Relaxed crystal structures

NpCu2As2 (P-3m1), relaxed in r2SCAN:
{"group": "P-3m1", "cell": {"a": 4.051, "c": 6.669}, "sites": [["Np", "1a", 0, 0, 0], ["Cu", "2d", "1/3", "2/3", 0.6292], ["As", "2d", "1/3", "2/3", 0.2609]]}

NpPd2As2 (I4/mmm), relaxed in r2SCAN:
{"group": "I4/mmm", "cell": {"a": 4.218, "c": 10.61}, "sites": [["Np", "2a", 0, 0, 0], ["Pd", "4d", 0, 0.5, 0.25], ["As", "4e", 0, 0, 0.383]]}

NpAu2Cd2 (C2/m), relaxed in r2SCAN:
{"group": "I2/m", "cell": {"a": 5.476, "b": 5.032, "c": 8.277, "beta": 105.18}, "sites": [["Np", "2a", 0, 0, 0], ["Au", "4i", 0.1503, 0, 0.3888], ["Cd", "4i", 0.5873, 0, 0.2465]]}

NpAg2Au2 (C2/m), relaxed in r2SCAN:
{"group": "I2/m", "cell": {"a": 6.52, "b": 4.614, "c": 6.815, "beta": 93.01}, "sites": [["Np", "2a", 0, 0, 0], ["Au", "4i", 0.1989, 0, 0.4328], ["Ag", "4i", 0.5654, 0, 0.1963]]}

NpHg2Cd2 (C2/m), relaxed in r2SCAN:
{"group": "I2/m", "cell": {"a": 5.931, "b": 4.934, "c": 8.947, "beta": 109.53}, "sites": [["Np", "2a", 0, 0, 0], ["Hg", "4i", 0.1451, 0, 0.3837], ["Cd", "4i", 0.6047, 0, 0.2632]]}

NpHg2Cd2 (R-3m), relaxed in r2SCAN:
{"group": "R-3m", "cell": {"a": 4.873, "c": 17.784}, "sites": [["Np", "3a", 0, 0, 0], ["Hg", "6c", 0, 0, 0.4133], ["Cd", "6c", 0, 0, 0.2034]]}
